Relaxed structures from a DFT study of Ga on Si's site next to a vacancy of Si in Si (Fd-3m)

They can include metastable forms, forms that only their symmetry keeps from distorting, and reference structures, such as a clean host or a free molecule. Many lattices were held, and may come from another functional. Learned potentials proposed many of the starting structures, and made any amorphous part.

A supercell with the defect (1 Ga and 214 Si atoms, charge +1), relaxed in r2SCAN:
215
Lattice="16.3327 0 0 0 0 16.3327 0 -16.3327 0" pbc="T T T"
Si 0.653 -15.678 0.628
Si 6.127 -15.653 0.68
Si 11.541 -15.633 0.687
Si 3.392 -12.941 0.683
Si 8.837 -12.922 0.68
Si 14.289 -12.921 0.683
Si 0.679 -10.206 0.68
Si 6.118 -10.214 0.679
Si 11.569 -10.206 0.681
Si 3.411 -7.496 0.68
Si 8.844 -7.489 0.68
Si 14.29 -7.487 0.682
Si 0.7 -4.792 0.687
Si 6.126 -4.764 0.681
Si 11.571 -4.762 0.673
Si 3.411 -2.043 0.683
Si 8.846 -2.043 0.682
Ga 14.167 -2.167 0.805
Si 4.761 -14.294 2.036
Si 10.19 -14.271 2.045
Si 15.629 -14.324 2.011
Si 2.038 -11.572 2.036
Si 7.481 -11.565 2.041
Si 12.926 -11.564 2.046
Si 4.768 -8.852 2.041
Si 10.208 -8.845 2.042
Si 15.652 -8.846 2.042
Si 2.061 -6.143 2.045
Si 7.488 -6.125 2.042
Si 12.934 -6.118 2.038
Si 4.768 -3.406 2.046
Si 10.215 -3.399 2.038
Si 2.007 -0.703 2.01
Si 7.486 -0.68 2.042
Si 15.731 -3.426 2.065
Si 12.906 -0.602 2.065
Si 8.846 -15.652 3.403
Si 3.383 -15.647 3.381
Si 14.285 -15.633 3.43
Si 0.685 -12.949 3.381
Si 6.123 -12.93 3.402
Si 11.567 -12.927 3.405
Si 3.403 -10.21 3.402
Si 8.846 -10.207 3.403
Si 14.291 -10.206 3.403
Si 0.68 -7.487 3.403
Si 6.126 -7.487 3.403
Si 11.571 -7.482 3.4
Si 3.405 -4.766 3.405
Si 8.85 -4.762 3.4
Si 14.299 -4.762 3.401
Si 0.7 -2.048 3.43
Si 6.126 -2.042 3.403
Si 11.571 -2.034 3.401
Si 2.036 -14.297 4.758
Si 7.484 -14.292 4.763
Si 12.927 -14.272 4.781
Si 4.762 -11.571 4.763
Si 10.206 -11.567 4.765
Si 15.647 -11.58 4.751
Si 2.04 -8.848 4.763
Si 7.486 -8.847 4.764
Si 12.93 -8.845 4.764
Si 4.766 -6.126 4.765
Si 10.209 -6.123 4.762
Si 15.653 -6.128 4.766
Si 2.061 -3.405 4.781
Si 7.488 -3.403 4.764
Si 12.934 -3.399 4.757
Si 4.752 -0.685 4.751
Si 10.205 -0.68 4.766
Si 15.651 -0.682 4.766
Si 0.678 -15.655 6.126
Si 11.568 -15.652 6.125
Si 6.119 -15.65 6.12
Si 3.401 -12.932 6.122
Si 8.846 -12.93 6.125
Si 14.292 -12.923 6.134
Si 0.683 -10.214 6.12
Si 6.125 -10.208 6.125
Si 11.569 -10.207 6.125
Si 3.403 -7.486 6.125
Si 8.847 -7.485 6.124
Si 14.291 -7.489 6.128
Si 0.68 -4.764 6.125
Si 6.126 -4.764 6.125
Si 11.571 -4.762 6.121
Si 3.41 -2.041 6.134
Si 8.844 -2.041 6.128
Si 14.29 -2.043 6.126
Si 4.763 -14.292 7.484
Si 10.209 -14.292 7.487
Si 15.653 -14.29 7.486
Si 2.041 -11.57 7.484
Si 7.486 -11.57 7.486
Si 12.93 -11.565 7.49
Si 15.649 -8.85 7.489
Si 4.763 -8.847 7.486
Si 10.207 -8.847 7.486
Si 2.041 -6.124 7.487
Si 7.486 -6.125 7.486
Si 12.93 -6.125 7.484
Si 4.768 -3.402 7.49
Si 10.208 -3.403 7.484
Si 15.652 -3.403 7.485
Si 2.043 -0.679 7.486
Si 7.483 -0.683 7.489
Si 12.93 -0.68 7.485
Si 3.402 -15.652 8.847
Si 14.292 -15.653 8.844
Si 0.681 -12.93 8.847
Si 6.125 -12.93 8.846
Si 11.569 -12.93 8.848
Si 3.403 -10.207 8.846
Si 8.847 -10.208 8.847
Si 6.125 -7.486 8.847
Si 11.569 -7.487 8.845
Si 3.403 -4.764 8.848
Si 8.846 -4.764 8.845
Si 14.291 -4.764 8.846
Si 0.679 -2.041 8.844
Si 11.569 -2.042 8.846
Si 8.851 -15.65 8.852
Si 14.292 -10.214 8.853
Si 0.683 -7.482 8.852
Si 6.119 -2.041 8.853
Si 2.047 -14.286 10.203
Si 7.487 -14.292 10.209
Si 12.936 -14.294 10.211
Si 4.765 -11.568 10.206
Si 10.209 -11.571 10.21
Si 15.656 -11.576 10.215
Si 12.93 -8.852 10.203
Si 2.041 -8.846 10.209
Si 7.486 -8.847 10.208
Si 4.762 -6.124 10.21
Si 10.207 -6.126 10.206
Si 15.647 -6.113 10.218
Si 2.038 -3.397 10.21
Si 7.481 -3.402 10.203
Si 12.926 -3.406 10.204
Si 4.757 -0.677 10.215
Si 10.22 -0.685 10.219
Si 15.653 -0.679 10.206
Si 6.125 -15.652 11.569
Si 0.684 -15.648 11.558
Si 11.59 -15.647 11.588
Si 3.405 -12.928 11.567
Si 8.849 -12.931 11.57
Si 14.288 -12.94 11.579
Si 0.681 -10.208 11.569
Si 6.125 -10.207 11.569
Si 11.569 -10.21 11.569
Si 3.401 -7.484 11.57
Si 8.846 -7.486 11.569
Si 14.292 -7.496 11.561
Si 6.123 -4.764 11.569
Si 11.567 -4.766 11.566
Si 0.686 -4.744 11.587
Si 3.394 -2.045 11.578
Si 8.837 -2.041 11.561
Si 14.289 -2.043 11.561
Si 4.768 -14.286 12.925
Si 10.213 -14.297 12.936
Si 15.671 -14.309 12.948
Si 2.047 -11.564 12.925
Si 7.487 -11.57 12.931
Si 12.935 -11.572 12.933
Si 4.763 -8.846 12.931
Si 10.209 -8.848 12.931
Si 15.653 -8.848 12.929
Si 2.036 -6.12 12.936
Si 7.485 -6.124 12.931
Si 12.927 -6.143 12.91
Si 4.761 -3.397 12.933
Si 10.19 -3.405 12.91
Si 2.025 -0.662 12.947
Si 7.485 -0.679 12.929
Si 15.629 -3.374 12.962
Si 12.96 -0.703 12.964
Si 8.846 -15.655 14.294
Si 14.34 -15.673 14.316
Si 3.414 -15.648 14.287
Si 0.685 -12.918 14.287
Si 6.125 -12.93 14.291
Si 11.589 -12.948 14.286
Si 3.402 -10.208 14.291
Si 8.851 -10.213 14.289
Si 14.292 -10.206 14.292
Si 0.678 -7.487 14.294
Si 6.12 -7.482 14.289
Si 11.568 -7.487 14.291
Si 8.846 -4.764 14.291
Si 14.284 -4.792 14.272
Si 3.385 -4.744 14.286
Si 0.661 -1.997 14.312
Si 6.127 -2.041 14.292
Si 11.541 -2.048 14.272
Si 2.022 -14.31 15.633
Si 4.755 -11.577 15.648
Si 12.906 -3.426 15.573
Si 7.485 -14.29 15.651
Si 12.958 -14.321 15.677
Si 10.219 -11.579 15.658
Si 15.653 -11.567 15.651
Si 7.482 -8.85 15.655
Si 2.043 -8.848 15.651
Si 12.93 -8.846 15.652
Si 4.753 -6.114 15.658
Si 10.205 -6.127 15.652
Si 15.651 -6.127 15.654
Si 2.011 -3.375 15.676
Si 7.487 -3.403 15.652
Si 4.766 -0.68 15.651
Si 10.205 -0.682 15.654
